Relaxed point defects in Zr2N4ZnLi2 (Pm)

Each is one defect in a periodic cell, named by the atoms that it adds and removes. Nearby atoms may have rearranged, and its site needn't be the most stable one. Unless it was free, the lattice is the bulk crystal's, which may come from another functional.

Zr in place of one N atom (Li16N31Zn8Zr17, charge +5), loosely relaxed in r2SCAN:
72
Lattice="-5.7214 -6.4858 5.3117 5.7214 -6.4858 -5.3117 5.8383 -6.4858 5.3489" pbc="T T T"
Li 3.881 -6.501 -3.388
Zr 6.806 -7.892 -3.283
Li 4.574 -8.183 -2.103
N 3.799 -9.759 -1.385
N 3.75 -6.497 -1.355
N 6.589 -8.218 -1.324
N 6.742 -11.444 -1.229
Zr 2.986 -11.327 -0.443
Zr 2.903 -4.931 -0.203
Zr 2.853 -8.127 -0.091
Zr 5.782 -6.496 -0.063
Zr 8.648 -11.37 -0.022
Zr 5.769 -12.972 0.098
Zr 5.793 -9.737 0.071
N -0.952 -11.374 1.009
N 4.682 -11.375 0.993
N 1.91 -9.857 1.003
N 7.745 -9.729 0.995
N 4.731 -8.123 1.004
N 1.969 -6.468 1.014
N 7.793 -13.025 1.064
N 1.93 -3.046 1.097
N -0.778 -1.599 1.164
Zn 1.209 -11.678 1.836
Li 3.774 -9.871 1.939
Li -1.968 -9.646 1.907
Li 3.854 -6.49 1.934
Li -1.994 -3.401 1.905
Li 3.697 -12.893 1.997
Zn 7.326 -16.175 2.839
Zn 7.341 -9.758 2.859
Zn 1.614 -9.49 2.888
Li -0.648 -8.033 2.935
Zn 1.637 -6.518 2.911
Zn 1.985 -3.803 2.917
Li 5.046 -14.52 2.987
Zn 7.511 -13.016 2.975
Li 5.106 -11.444 2.977
Li 4.962 -8.208 2.972
Li -0.633 -4.913 2.959
Li -0.914 -11.297 3.078
N 3.851 -16.265 3.901
N 0.943 -11.279 3.871
N -1.866 -9.729 3.888
N -1.773 -6.493 3.899
N 6.774 -14.626 4.026
N 3.999 -13.007 3.955
N 6.795 -11.333 4.03
N 3.969 -9.71 3.977
N 1.04 -8.072 4.049
N 6.795 -8.07 3.95
N 3.916 -6.511 3.963
Zr -2.684 -8.158 4.802
Zr 2.943 -11.411 4.949
Zr 2.974 -14.594 5.043
Zr 5.674 -6.442 4.959
Zr 5.742 -9.834 5.21
Zr 2.879 -8.139 5.164
Zr 5.796 -16.197 5.268
Zr 5.797 -12.995 5.34
Zr 0.087 -9.766 5.347
N 1.984 -12.967 6.17
N 4.766 -14.618 6.301
N -0.985 -11.354 6.288
N 4.786 -11.368 6.291
N 2.031 -9.758 6.275
N -1.044 -8.103 6.271
Li 3.798 -12.944 7.226
Li -1.872 -9.582 7.17
Zn 1.505 -12.988 8.004
Li -0.786 -11.24 8.263
N 1.032 -11.38 9.224

Zr in place of one N atom (Li16N31Zn8Zr17, charge +7), loosely relaxed in r2SCAN:
72
Lattice="-5.7214 -6.4858 5.3117 5.7214 -6.4858 -5.3117 5.8383 -6.4858 5.3489" pbc="T T T"
Li 3.848 -6.481 -3.373
Li 4.981 -8.183 -2.383
N 3.88 -9.718 -1.468
N 6.624 -8.225 -1.342
N 3.81 -6.445 -1.34
Zr 3.047 -11.268 -0.533
Zr 2.972 -8.058 -0.297
Zr 8.605 -11.327 -0.212
Zr 2.931 -4.864 -0.182
Zr 5.819 -9.701 0.026
Zr 5.78 -6.511 -0.032
Zr 0.165 -6.477 0.1
N 4.702 -11.353 0.928
N 7.782 -12.917 1.026
N 7.773 -9.727 0.972
N 4.736 -8.105 0.965
N 2.007 -6.487 1.025
N 1.959 -10.02 1.122
N 1.943 -2.944 1.05
N -0.646 -11.47 1.181
Li 3.978 -12.928 1.81
Li 3.839 -9.843 1.834
Li -1.973 -9.623 1.914
Li 3.868 -6.476 1.914
Li -1.992 -3.351 1.882
Zr 1.274 -11.714 2.135
Zn 2.079 -14.362 2.423
Zn 1.395 -3.691 2.681
Zn 7.315 -16.191 2.851
Zn 7.395 -12.934 2.902
Zn 7.338 -9.775 2.853
Zn 1.92 -9.245 2.923
Li 4.944 -8.203 2.939
Li -0.658 -8.053 2.941
Zn 1.717 -6.528 2.933
Li -0.706 -5.011 2.916
Li 5.042 -14.604 2.993
Li 5.023 -11.324 2.961
Li -1.041 -11.256 3.155
N 3.144 -12.954 3.447
N -1.937 -9.709 3.893
N 3.879 -9.71 3.911
N 6.761 -8.087 3.932
N -1.801 -6.483 3.883
N 3.912 -6.471 3.934
N 4.016 -16.239 4.03
N 6.795 -14.588 4.041
N 6.755 -11.358 4.039
N 0.841 -11.161 3.953
N 1.035 -4.936 4.013
N 1 -8.033 4.053
Zr -2.744 -8.154 4.842
Zr 2.91 -11.364 5.037
Zr 5.623 -6.545 5.003
Zr 2.927 -14.612 5.114
Zr 5.733 -9.719 5.233
Zr 5.794 -16.172 5.272
Zr 2.914 -8.111 5.277
Zr 0.069 -6.493 5.335
Zr 0.066 -9.704 5.403
N 2.005 -12.97 6.208
N 4.76 -11.388 6.235
N 4.796 -14.551 6.272
N -1.001 -11.337 6.311
N 2.009 -9.768 6.292
N -1.031 -8.084 6.297
N 4.805 -8.093 6.285
Li 3.814 -12.98 7.192
Li -1.937 -9.709 7.275
Zn 1.549 -12.959 8.057
Li -0.709 -11.272 8.292
N 1.094 -11.391 9.286

Zr in place of one N atom (Li16N31Zn8Zr17, charge -1), loosely relaxed in r2SCAN:
72
Lattice="-5.7214 -6.4858 5.3117 5.7214 -6.4858 -5.3117 5.8383 -6.4858 5.3489" pbc="T T T"
Li 3.866 -6.445 -3.385
Zr 6.821 -7.887 -3.313
Li 4.617 -8.17 -2.127
N 3.827 -9.766 -1.388
N 3.803 -6.525 -1.364
N 6.596 -8.155 -1.277
Zr 2.992 -11.33 -0.386
Zr 2.867 -4.793 -0.202
Zr 8.706 -11.394 -0.117
Zr 2.87 -8.061 -0.137
Zr 5.769 -6.485 -0.095
Zr 5.805 -9.746 -0.014
Zr 5.831 -13.016 0.108
N 7.728 -9.713 0.948
N 4.699 -11.377 0.996
N -1.055 -11.268 1.014
N 1.911 -9.841 1.033
N 4.72 -8.116 1.001
N 1.954 -6.503 1.024
N -1.052 -4.887 0.976
N 2.029 -3.128 0.987
N 7.777 -12.965 1.06
N -0.916 -1.588 1.157
Li 3.814 -9.83 1.861
Li -2.035 -9.659 1.89
Li 3.847 -6.459 1.896
Li -1.974 -3.375 1.898
Li 3.718 -12.973 1.963
Zn 1.297 -11.755 1.959
Zn 7.226 -9.815 2.792
Zn 1.905 -3.877 2.764
Zn 7.327 -16.211 2.867
Zn 1.684 -6.609 2.941
Li 5.039 -14.55 3.033
Zn 7.477 -13.016 2.958
Li 5.028 -11.406 3.02
Zn 1.774 -9.477 2.971
Li 4.913 -8.17 3
Li -0.696 -8.107 2.977
Li -0.686 -4.951 2.971
Li -0.889 -11.281 3.083
N 6.76 -8.14 3.816
N 3.867 -16.232 3.876
N 0.959 -11.227 3.935
N -1.865 -9.76 3.879
N 3.849 -9.749 3.855
N -1.839 -6.482 3.888
N 3.851 -6.49 3.903
N 6.786 -14.636 4.024
N 4.017 -12.999 3.966
N 6.78 -11.402 3.957
N 0.999 -4.953 4.023
N 0.971 -8.078 4.053
Zr -2.773 -8.134 4.835
Zr 2.945 -14.591 5.016
Zr 2.959 -11.372 4.981
Zr 5.749 -6.496 5.116
Zr 3.106 -8.126 5.213
Zr 5.806 -16.202 5.343
Zr 5.802 -9.715 5.275
Zr 5.8 -12.948 5.35
Zr 0.119 -9.74 5.359
N 1.991 -12.975 6.196
N 4.765 -14.605 6.322
N -0.971 -11.339 6.327
N 2.043 -9.783 6.314
N -0.961 -8.092 6.309
Li 3.786 -12.98 7.222
Li -1.852 -9.588 7.156
Zn 1.465 -12.976 8.026
Li -0.792 -11.293 8.329
N 1.057 -11.379 9.272

Zr in place of one N atom (Li16N31Zn8Zr17, charge -3), loosely relaxed in r2SCAN:
72
Lattice="-5.7214 -6.4858 5.3117 5.7214 -6.4858 -5.3117 5.8383 -6.4858 5.3489" pbc="T T T"
Zr 5.654 -6.581 -5.227
Zn 7.084 -9.749 -2.57
Li 4.959 -8.054 -2.324
N 3.838 -9.792 -1.375
N 6.699 -8.142 -1.383
N 3.944 -6.56 -1.348
Zr 2.884 -8.126 -0.267
Zr 8.656 -11.449 -0.245
Zr 2.799 -4.937 -0.22
Zr 2.852 -11.452 -0.093
Zr 5.709 -9.781 -0.132
Zr 5.679 -6.477 -0.091
Zr 0.013 -9.771 0.037
Zr 5.745 -13.068 0.207
Zr 0.028 -6.522 0.199
N 1.939 -3.307 0.947
N 1.883 -13.089 0.976
N 7.745 -12.961 0.971
N 4.672 -11.236 1.025
N 1.932 -9.75 1.034
N 7.689 -9.7 0.987
N 4.806 -8.126 1.059
N 2.018 -6.549 1.052
N -1.121 -1.609 1.071
N -1.08 -4.938 1.159
Li 6.719 -8.164 1.794
Li 3.745 -9.59 1.851
Li -2.031 -6.622 1.904
Li 3.808 -6.5 1.931
Li -1.922 -3.264 1.925
Li 3.458 -13.793 1.959
Li 9.415 -12.999 2.023
Zn 6.903 -13.216 2.745
Zn 7.502 -10.048 2.918
Zn 1.553 -9.743 2.927
Zn 1.522 -6.563 2.933
Zn 7.471 -16.32 2.978
Li 5.168 -14.831 2.968
Zn 1.812 -12.737 2.961
Zr 4.741 -11.672 3.039
Li -0.863 -11.369 3.019
Li -0.823 -8.163 3.059
Li 4.861 -8.111 3.127
Li -0.888 -4.99 3.106
N -2.042 -9.832 3.785
N 3.947 -16.202 3.933
N 3.83 -9.802 3.883
N 6.702 -8.179 3.883
N -1.971 -6.531 3.945
N 3.925 -6.511 3.937
N 6.722 -11.527 4.019
N 0.867 -11.327 4.024
N 0.915 -8.155 4.022
N 0.96 -4.903 3.963
N 6.746 -17.847 4.078
N 6.83 -14.75 4.068
Zr -2.919 -8.227 4.946
Zr 2.908 -14.695 5.006
Zr 2.977 -8.223 5.138
Zr 5.722 -9.836 5.226
Zr 2.892 -11.391 5.264
Zr 0.068 -9.794 5.389
N -1.114 -8.314 6.241
N 4.733 -17.872 6.356
N 4.756 -14.631 6.351
N 1.971 -13.088 6.365
N -1.011 -11.402 6.35
N 1.962 -9.731 6.395
Li 3.826 -16.222 7.163
Li -2.021 -9.865 7.213
Zn 1.726 -12.814 8.295
Li -0.716 -11.376 8.382

Zr in place of one N atom (Li16N31Zn8Zr17, charge +2, atomic moments summing to 0.6 μB), loosely relaxed in r2SCAN:
72
Lattice="-5.7214 -6.4858 5.3117 5.7214 -6.4858 -5.3117 5.8383 -6.4858 5.3489" pbc="T T T"
Li 3.887 -6.462 -3.389
Zr 6.845 -7.88 -3.319
Li 4.601 -8.179 -2.134
N 3.818 -9.762 -1.38
N 3.767 -6.508 -1.372
N 6.586 -8.151 -1.299
Zr 2.984 -11.335 -0.395
Zr 2.921 -4.865 -0.214
Zr 8.692 -11.377 -0.093
Zr 2.861 -8.098 -0.112
Zr 5.776 -6.503 -0.078
Zr 5.792 -9.751 0.012
Zr 5.79 -12.994 0.102
N 4.699 -11.372 1.003
N -1.043 -11.28 0.999
N 1.914 -9.839 1.027
N 7.726 -9.72 0.957
N 4.73 -8.11 1.003
N 1.961 -6.492 1.012
N 1.941 -3.108 1.008
N 7.794 -13.002 1.065
N -0.875 -1.657 1.103
Zn 1.275 -11.746 1.939
Li 3.807 -9.842 1.922
Li -2.012 -9.653 1.896
Li 3.844 -6.469 1.921
Li -1.971 -3.387 1.892
Li 3.699 -12.966 1.964
Zn 7.271 -9.761 2.806
Zn 1.942 -3.842 2.82
Zn 7.342 -16.189 2.865
Zn 1.663 -9.469 2.917
Zn 1.656 -6.551 2.923
Li 5.046 -14.537 3.008
Zn 7.507 -13.009 2.974
Li 5.062 -11.469 2.984
Li 4.934 -8.15 2.995
Li -0.671 -8.076 2.964
Li -0.676 -4.942 2.968
Li -0.877 -11.286 3.068
N 3.84 -16.247 3.865
N 0.979 -11.22 3.92
N -1.838 -9.759 3.894
N 6.768 -8.106 3.875
N -1.795 -6.488 3.9
N 6.779 -14.624 4.029
N 4.005 -13.004 3.964
N 6.781 -11.352 4
N 3.957 -9.715 3.957
N 3.885 -6.507 3.95
N 0.996 -4.945 4.04
N 1.027 -8.061 4.063
Zr -2.729 -8.141 4.809
Zr 2.952 -14.595 5.016
Zr 2.934 -11.394 4.976
Zr 5.761 -6.473 5.109
Zr 5.759 -9.834 5.194
Zr 2.978 -8.109 5.203
Zr 5.798 -16.209 5.314
Zr 5.794 -13 5.353
Zr 0.101 -9.75 5.359
N 1.984 -12.962 6.191
N 4.76 -14.612 6.314
N 4.795 -11.374 6.305
N -1.001 -11.337 6.314
N 2.038 -9.772 6.304
N -1 -8.093 6.286
Li 3.783 -12.971 7.227
Li -1.863 -9.584 7.157
Zn 1.461 -12.968 8.022
Li -0.795 -11.287 8.317
N 1.052 -11.37 9.266

Zr in place of one N atom (Li16N31Zn8Zr17, charge +4, atomic moments summing to 0.6 μB), loosely relaxed in r2SCAN:
72
Lattice="-5.7214 -6.4858 5.3117 5.7214 -6.4858 -5.3117 5.8383 -6.4858 5.3489" pbc="T T T"
Li 3.88 -6.484 -3.39
Zr 6.827 -7.877 -3.298
Li 4.594 -8.183 -2.119
N 3.808 -9.759 -1.382
N 3.756 -6.503 -1.363
N 6.602 -8.195 -1.325
Zr 2.984 -11.331 -0.424
Zr 2.906 -4.905 -0.207
Zr 2.858 -8.117 -0.106
Zr 5.78 -6.497 -0.069
Zr 8.657 -11.363 -0.049
Zr 5.784 -12.983 0.101
Zr 5.788 -9.745 0.051
N 4.689 -11.376 0.993
N -1.001 -11.326 0.999
N 1.91 -9.846 1.012
N 7.734 -9.721 0.989
N 4.735 -8.12 1.002
N 1.969 -6.476 1.01
N 7.795 -13.018 1.062
N 1.921 -3.089 1.059
N -0.818 -1.619 1.124
Zn 1.21 -11.688 1.851
Li 3.79 -9.862 1.929
Li -1.985 -9.646 1.907
Li 3.851 -6.48 1.925
Li -1.98 -3.397 1.903
Li 3.699 -12.947 1.978
Zn 7.336 -16.179 2.85
Zn 7.324 -9.741 2.852
Zn 1.651 -9.491 2.908
Zn 1.643 -6.528 2.912
Zn 1.951 -3.805 2.882
Li 5.051 -14.531 2.995
Zn 7.508 -13.007 2.973
Li 5.089 -11.459 2.975
Li 4.951 -8.183 2.98
Li -0.655 -8.057 2.95
Li -0.654 -4.933 2.966
Li -0.902 -11.292 3.075
N 3.839 -16.256 3.886
N 0.958 -11.274 3.88
N -1.847 -9.742 3.897
N -1.781 -6.494 3.907
N 6.778 -14.622 4.026
N 4.005 -13.008 3.958
N 6.792 -11.335 4.015
N 3.957 -9.712 3.965
N 6.789 -8.062 3.957
N 3.906 -6.503 3.957
N 1.045 -8.068 4.055
N 1.008 -4.953 4.068
Zr -2.684 -8.158 4.83
Zr 2.97 -14.595 5.03
Zr 2.945 -11.406 4.958
Zr 5.672 -6.445 5.003
Zr 5.74 -9.837 5.207
Zr 2.912 -8.136 5.186
Zr 5.797 -16.195 5.288
Zr 5.796 -12.998 5.346
Zr 0.09 -9.767 5.348
N 1.983 -12.966 6.181
N 4.764 -14.613 6.307
N -0.986 -11.354 6.295
N 4.785 -11.375 6.297
N 2.039 -9.763 6.285
N -1 -8.112 6.275
Li 3.791 -12.965 7.23
Li -1.875 -9.581 7.168
Zn 1.491 -12.973 8.016
Li -0.794 -11.25 8.278
N 1.031 -11.371 9.242

Zr in place of one N atom (Li16N31Zn8Zr17, charge +6, atomic moments summing to 0.5 μB), loosely relaxed in r2SCAN:
72
Lattice="-5.7214 -6.4858 5.3117 5.7214 -6.4858 -5.3117 5.8383 -6.4858 5.3489" pbc="T T T"
Zn 6.738 -7.974 -3.455
Li 3.888 -6.466 -3.393
Li 4.744 -8.138 -2.196
N 6.664 -8.159 -1.466
N 3.87 -9.732 -1.429
N 3.749 -6.477 -1.351
Zr 3.055 -11.301 -0.529
Zr 2.899 -8.047 -0.181
Zr 8.602 -11.323 -0.142
Zr 2.865 -4.863 -0.11
Zr 5.806 -9.706 0.009
Zr 5.773 -12.977 0.076
N 4.694 -11.358 0.946
N 7.757 -9.704 0.941
N 4.755 -8.108 0.961
N 1.983 -6.496 1.009
N 1.933 -3.095 0.992
N -0.913 -1.584 1.018
N 7.811 -12.931 1.061
N 1.935 -9.988 1.112
N -0.745 -11.407 1.157
Li 3.858 -9.879 1.855
Li -2.006 -9.553 1.902
Li 3.873 -6.475 1.922
Li -1.933 -3.345 1.907
Li 3.763 -13.07 1.999
Zr 1.112 -11.655 2.017
Zn 7.308 -9.775 2.804
Zn 7.364 -16.194 2.863
Li 4.937 -8.218 2.928
Li -0.601 -8.084 2.948
Zn 1.679 -6.506 2.912
Li -0.619 -4.971 2.911
Zn 1.698 -3.581 2.857
Li 5.134 -14.529 2.975
Zn 7.524 -12.946 2.971
Li 5.059 -11.441 2.968
Zn 1.968 -9.295 2.974
Li -1.119 -11.264 3.189
N 4.007 -12.949 3.94
N 0.896 -11.223 3.94
N -1.889 -9.695 3.915
N 3.892 -9.695 3.916
N 6.765 -8.084 3.896
N -1.747 -6.489 3.896
N 3.92 -6.48 3.937
N 3.979 -16.254 3.97
N 6.812 -14.628 4.037
N 6.786 -11.325 4.009
N 1.059 -4.923 4.041
N 1.054 -8.033 4.086
Zr -2.723 -8.155 4.841
Zr 2.955 -14.55 4.925
Zr 5.654 -6.533 4.921
Zr 2.99 -11.372 5.056
Zr 5.758 -16.136 5.223
Zr 5.774 -9.776 5.192
Zr 0.064 -12.969 5.252
Zr 5.806 -12.975 5.333
Zr 2.922 -8.099 5.299
Zr 0.082 -9.725 5.389
N 1.997 -12.989 6.156
N 4.794 -14.592 6.28
N -0.977 -11.342 6.299
N 4.784 -11.34 6.281
N 2.04 -9.741 6.309
N -1.031 -8.088 6.294
Li 3.813 -13.029 7.222
Li -1.927 -9.574 7.236
Zn 1.521 -12.963 7.989
Li -0.741 -11.24 8.263
N 1.088 -11.405 9.258

Zr in place of one Li atom (Li15N32Zn8Zr17, charge +3), loosely relaxed in r2SCAN:
72
Lattice="-5.7214 -6.4858 5.3117 5.7214 -6.4858 -5.3117 5.8383 -6.4858 5.3489" pbc="T T T"
Li 3.747 -6.46 -3.433
Zn 7.289 -9.738 -2.467
Li 4.947 -8.092 -2.31
N 3.9 -9.728 -1.368
N 6.718 -8.1 -1.359
N 3.859 -6.482 -1.408
Zr 2.881 -11.351 -0.294
Zr 8.675 -11.354 -0.258
Zr 2.909 -8.112 -0.319
Zr 2.939 -4.865 -0.245
Zr 5.772 -9.691 -0.049
Zr 5.76 -6.487 0.002
Zr 0.055 -6.532 0.15
Zr 0.055 -3.2 0.149
N 1.933 -12.978 0.933
N 1.935 -9.726 0.934
N 7.74 -12.983 0.954
N -1.032 -11.352 0.979
N 4.717 -11.348 0.976
N 7.741 -9.719 0.951
N -1.051 -8.107 0.994
N 4.745 -8.097 0.991
N 1.977 -6.49 0.963
N -1.044 -4.865 1.023
N 1.977 -3.241 0.962
N -1.051 -1.625 0.993
Li 3.619 -13.252 1.867
Li -1.976 -9.755 1.879
Li 3.628 -9.466 1.854
Li 3.787 -6.502 1.913
Li -2.019 -6.53 1.957
Li -2.017 -3.203 1.955
Zn 7.25 -16.22 2.835
Zn 1.431 -12.922 2.794
Zn 1.441 -9.777 2.797
Zn 7.418 -9.621 2.847
Zn 1.571 -6.477 2.847
Zn 7.423 -13.079 2.851
Li 5.032 -14.601 3.039
Zr 4.955 -11.353 3.008
Li -0.809 -11.349 3.016
Li -0.771 -8.125 3.002
Li 5.028 -8.104 3.038
Li -0.78 -4.866 3.023
N 3.919 -16.197 3.943
N 3.971 -12.919 3.882
N 3.969 -9.785 3.879
N -1.861 -9.735 3.905
N -1.818 -6.489 3.947
N 3.918 -6.506 3.941
N 6.775 -14.593 3.988
N 0.986 -11.351 3.98
N 6.79 -11.35 3.968
N 0.997 -8.116 3.955
N 6.775 -8.11 3.986
N 0.996 -4.865 3.957
Zr -2.811 -8.105 4.991
Zr 2.954 -14.632 5.074
Zr 2.952 -8.063 5.076
Zr 5.837 -16.228 5.344
Zr 2.875 -11.351 5.283
Zr 0.038 -9.729 5.314
Zr 0.049 -6.526 5.265
N 2.013 -12.986 6.287
N -0.988 -11.351 6.307
N 2.013 -9.717 6.286
N -0.977 -8.12 6.305
Li -1.935 -9.715 7.226
Zn 1.523 -12.967 8.145
Li -0.755 -11.35 8.337
N 1.04 -11.351 9.272
Zr 0.114 -12.962 10.653

Zr in place of one Zn atom (Li16N32Zn7Zr17, charge +2), loosely relaxed in r2SCAN:
72
Lattice="-5.7214 -6.4858 5.3117 5.7214 -6.4858 -5.3117 5.8383 -6.4858 5.3489" pbc="T T T"
Li 3.719 -6.485 -3.389
Zn 7.246 -9.771 -2.501
Li 4.926 -8.112 -2.265
N 3.917 -9.717 -1.381
N 6.714 -8.115 -1.351
N 3.928 -6.486 -1.337
Zr 8.707 -11.359 -0.256
Zr 2.917 -11.344 -0.339
Zr 2.937 -8.123 -0.289
Zr 2.937 -4.85 -0.289
Zr 5.765 -9.759 0.023
Zr 0.009 -9.743 0.007
Zr 0.117 -6.486 0.047
Zr 0.01 -3.232 0.008
Zr 5.726 -6.487 0.148
N 1.992 -12.972 0.835
N 1.966 -9.742 0.937
N 1.966 -3.23 0.936
N 7.745 -12.971 0.952
N -1.011 -11.364 1.005
N 4.758 -11.357 0.991
N 7.734 -9.749 0.969
N -1.035 -8.086 0.975
N 4.733 -8.124 1.029
N 1.959 -6.486 0.957
N -1.036 -4.887 0.975
N -1.01 -1.606 1.003
Li 3.931 -12.972 1.753
Li -2.01 -9.776 1.939
Li 3.764 -9.743 1.918
Li -1.977 -6.486 1.91
Li -2.008 -3.196 1.938
Li 3.731 -6.485 1.964
Zn 7.226 -16.183 2.821
Zn 7.226 -12.972 2.793
Zn 7.224 -9.761 2.821
Zn 1.526 -9.687 2.812
Zn 1.477 -6.486 2.814
Zr 1.688 -12.972 2.852
Li 4.927 -14.602 3.049
Li -0.795 -11.345 3.048
Li 4.926 -11.343 3.049
Li -0.769 -8.113 2.996
Li 4.99 -8.129 3.035
Li -0.769 -4.86 2.996
N 3.58 -12.972 3.733
N -1.805 -9.74 3.931
N 1.007 -8.106 3.946
N 6.775 -8.131 3.95
N -1.814 -6.486 3.9
N 1.007 -4.866 3.947
N 3.938 -16.208 3.977
N 6.753 -14.563 3.976
N 6.752 -11.382 3.975
N 0.992 -11.343 3.963
N 3.937 -9.736 3.978
N 3.982 -6.486 3.958
Zr -2.803 -8.113 4.974
Zr 2.984 -8.097 5.055
Zr 2.972 -14.648 5.195
Zr 2.972 -11.297 5.195
Zr 0.044 -9.698 5.335
Zr 0.088 -6.487 5.293
Zr 5.798 -6.482 5.275
N 2.024 -12.972 6.305
N -0.988 -11.335 6.34
N 2.013 -9.709 6.28
N -0.962 -8.101 6.303
Li -1.958 -9.714 7.229
Zn 1.591 -12.972 8.167
Li -0.73 -11.328 8.346
N 1.054 -11.327 9.259

Li in place of one Zn atom (Li41N80Zn19Zr40, charge -1), relaxed in r2SCAN:
180
Lattice="0 -12.9717 0 5.663 -6.4858 -10.6419 11.6181 -6.4858 5.3676" pbc="T T T"
Zr 5.701 -19.458 -10.62
Zr 5.661 -16.217 -10.633
Zr 5.667 -12.971 -10.633
Zr 5.661 -9.725 -10.633
N 7.622 -16.21 -9.694
N 7.624 -12.971 -9.699
N 7.621 -9.732 -9.695
Li 9.371 -19.462 -8.693
Li 9.426 -16.213 -8.715
Li 9.428 -12.973 -8.719
Li 9.426 -9.733 -8.715
Li 7.185 -19.458 -7.832
Zn 7.153 -16.254 -7.824
Zn 7.154 -12.973 -7.831
Zn 7.152 -9.693 -7.824
Li 10.657 -21.072 -7.599
Li 4.903 -17.843 -7.623
Li 10.656 -17.843 -7.599
Li 4.884 -14.598 -7.618
Li 10.658 -14.592 -7.599
Li 10.658 -11.35 -7.599
Li 4.884 -11.345 -7.618
Li 4.902 -8.099 -7.623
N 12.441 -21.082 -6.676
N 9.626 -19.457 -6.676
N 12.441 -17.834 -6.676
N 3.827 -16.212 -6.715
N 9.617 -16.214 -6.691
N 6.667 -14.595 -6.693
N 12.44 -14.594 -6.675
N 3.838 -12.97 -6.71
N 9.62 -12.97 -6.69
N 6.667 -11.351 -6.693
N 12.44 -11.35 -6.675
N 3.827 -9.729 -6.715
N 9.618 -9.727 -6.69
N 3.832 -6.485 -6.721
N 6.653 -17.823 -6.642
N 6.653 -8.123 -6.642
Zr 14.411 -21.081 -5.572
Zr 8.615 -17.844 -5.609
Zr 14.411 -17.838 -5.572
Zr 8.632 -14.597 -5.596
Zr 14.419 -14.592 -5.579
Zr 14.419 -11.356 -5.578
Zr 8.632 -11.35 -5.596
Zr 8.615 -8.103 -5.61
Zr 5.752 -6.484 -5.354
Zr 11.487 -19.456 -5.283
Zr 5.735 -16.23 -5.297
Zr 11.5 -16.217 -5.282
Zr 5.717 -12.97 -5.295
Zr 11.502 -12.971 -5.285
Zr 5.735 -9.711 -5.296
Zr 11.5 -9.724 -5.282
N 13.47 -19.456 -4.35
N 7.69 -16.204 -4.358
N 7.685 -12.97 -4.366
N 7.69 -9.736 -4.358
N 7.689 -6.484 -4.365
N 16.255 -24.321 -4.281
N 13.464 -22.698 -4.349
N 10.478 -21.081 -4.293
N 16.252 -21.079 -4.28
N 10.478 -17.835 -4.293
N 16.252 -17.838 -4.279
N 13.464 -16.214 -4.349
N 4.681 -14.583 -4.313
N 10.475 -14.593 -4.296
N 16.255 -14.597 -4.281
N 13.467 -12.97 -4.349
N 4.68 -11.361 -4.313
N 10.475 -11.352 -4.296
N 4.687 -8.112 -4.32
N 4.688 -4.862 -4.32
Li 15.27 -22.707 -3.369
Li 9.486 -19.459 -3.391
Li 15.272 -19.459 -3.367
Li 3.711 -16.214 -3.406
Li 9.489 -16.219 -3.392
Li 15.27 -16.211 -3.369
Li 3.705 -12.972 -3.401
Li 9.487 -12.973 -3.389
Li 15.276 -12.973 -3.376
Li 3.711 -9.731 -3.406
Li 9.489 -9.727 -3.392
Li 3.728 -6.487 -3.421
Zn 12.991 -19.458 -2.488
Zn 7.218 -16.214 -2.497
Zn 12.995 -16.216 -2.482
Zn 1.421 -12.973 -2.524
Zn 7.211 -12.973 -2.5
Zn 13.002 -12.973 -2.48
Zn 1.436 -9.73 -2.52
Zn 7.217 -9.732 -2.497
Zn 12.995 -9.729 -2.482
Zn 1.45 -6.489 -2.519
Zn 7.21 -6.487 -2.506
Zn 1.436 -3.246 -2.521
Li 10.714 -17.835 -2.27
Li 4.933 -14.591 -2.286
Li 10.714 -14.592 -2.27
Li 4.932 -11.352 -2.285
Li 10.714 -11.35 -2.27
Li 4.936 -8.107 -2.295
Li 10.714 -8.106 -2.27
Li 4.936 -4.864 -2.295
N 9.672 -19.456 -1.361
N 6.718 -17.838 -1.362
N 9.67 -16.213 -1.362
N 6.718 -14.594 -1.358
N 3.916 -12.971 -1.378
N 9.67 -12.97 -1.361
N 6.718 -11.351 -1.358
N 0.935 -11.345 -1.39
N 3.902 -9.721 -1.381
N 9.67 -9.728 -1.362
N 0.941 -8.107 -1.382
N 6.718 -8.107 -1.363
N 3.896 -6.485 -1.382
N 0.941 -4.868 -1.383
N 3.902 -3.248 -1.381
N 0.935 -1.629 -1.39
N 12.496 -21.078 -1.344
N 12.496 -17.838 -1.344
N 12.495 -14.594 -1.343
N 12.495 -11.351 -1.343
Zr 8.693 -17.837 -0.263
Zr 2.901 -14.574 -0.266
Zr 8.691 -14.595 -0.26
Zr 2.901 -11.374 -0.265
Zr 8.692 -11.352 -0.26
Zr 2.915 -8.116 -0.285
Zr 8.693 -8.11 -0.263
Zr 2.914 -4.86 -0.285
Zr 14.482 -21.082 -0.24
Zr 14.483 -17.836 -0.24
Zr 14.487 -14.596 -0.244
Zr 14.487 -11.351 -0.244
Zr 11.564 -19.456 0.042
Zr 5.77 -16.212 0.022
Zr 11.565 -16.213 0.045
Zr 5.767 -12.971 0.035
Zr 11.566 -12.97 0.046
Zr 5.77 -9.729 0.021
Zr 11.564 -9.727 0.045
Zr 5.78 -6.485 0.025
N 1.959 -12.972 0.879
N 13.517 -19.456 0.981
N 10.53 -17.836 1.031
N 7.741 -16.214 0.961
N 13.521 -16.213 0.981
N 4.745 -14.595 1.02
N 10.532 -14.594 1.033
N 7.743 -12.97 0.965
N 13.525 -12.97 0.979
N 4.745 -11.35 1.02
N 10.532 -11.351 1.033
N 7.741 -9.726 0.961
N 13.521 -9.727 0.98
N 4.749 -8.107 1.015
N 10.53 -8.108 1.031
N 7.741 -6.484 0.961
N 4.749 -4.866 1.015
Li 9.547 -16.216 1.942
Li 9.548 -12.973 1.942
Li 9.547 -9.73 1.942
Li 9.547 -6.487 1.935
Zn 7.267 -16.217 2.826
Zn 7.272 -12.972 2.831
Zn 7.267 -9.728 2.826
Zn 7.282 -6.486 2.832
Li 10.77 -17.839 3.061
Li 10.775 -14.592 3.062
Li 10.775 -11.351 3.062
Li 10.77 -8.104 3.06
N 9.733 -16.213 3.969
N 9.73 -12.971 3.968
N 9.733 -9.729 3.969
N 9.709 -6.485 3.954
